Relaxed surfaces of B6As (R-3m)

Miller indices refer to the conventional cell with roughly a = 6.1 Å, c = 11.9 Å. A slab's termination, or an adsorbate's site, needn't be the most stable one. Unless it was free, the lattice is the bulk crystal's, which may come from another functional.

A (01-12) slab (10 As and 60 B atoms), relaxed in r2SCAN+rVV10 with the first 28 atoms held:
70
Lattice="5.3088 0 0 0 6.1268 0 0 0 32.5287" pbc="T T F"
B 2.637 3.063 12.429
B 5.196 1.681 12.682
B 5.196 4.446 12.682
As 0.873 0 13.102
B 3.732 2.115 13.654
B 5.232 3.063 13.719
B 3.732 4.012 13.654
B 1.827 0 14.853
B 3.328 0.949 14.918
B 3.328 5.178 14.918
As 0.878 3.063 15.47
B 1.864 1.382 15.89
B 1.864 4.744 15.89
B 4.423 0 16.143
B 0.863 0 16.385
B 3.422 1.382 16.638
B 3.422 4.744 16.638
As 4.408 3.063 17.059
B 1.958 0.949 17.611
B 1.958 5.178 17.611
B 3.459 0 17.676
B 0.053 3.063 18.81
B 1.554 2.115 18.874
B 1.554 4.012 18.874
As 4.413 0 19.426
B 0.09 1.681 19.847
B 0.09 4.446 19.847
B 2.649 3.063 20.1
B 0.153 0 7.069
B 1.526 0.793 7.202
B 1.526 5.333 7.202
As 4.287 3.063 7.282
B 0.074 1.465 7.942
B 0.074 4.662 7.942
B 2.675 0 8.306
B 4.397 0 8.454
B 1.663 1.435 8.776
B 1.663 4.692 8.776
As 2.73 3.063 9.114
B 0.187 0.954 9.681
B 0.187 5.172 9.681
B 1.673 0 9.786
B 3.608 3.063 10.893
B 5.099 2.115 10.962
B 5.099 4.012 10.962
As 2.646 0 11.521
B 3.637 1.683 11.932
B 3.637 4.444 11.932
B 0.889 3.063 12.186
B 4.397 3.063 20.343
B 1.649 1.683 20.597
B 1.649 4.444 20.597
As 2.639 0 21.008
B 0.187 2.115 21.567
B 1.678 3.063 21.635
B 0.187 4.012 21.567
B 3.613 0 22.743
B 5.098 0.954 22.848
B 5.098 5.172 22.848
As 2.556 3.063 23.414
B 3.623 1.435 23.753
B 3.623 4.692 23.753
B 0.889 0 24.074
B 2.611 0 24.223
B 5.212 1.465 24.587
B 5.212 4.662 24.587
As 0.999 3.063 25.247
B 3.76 0.793 25.327
B 3.76 5.333 25.327
B 5.132 0 25.46
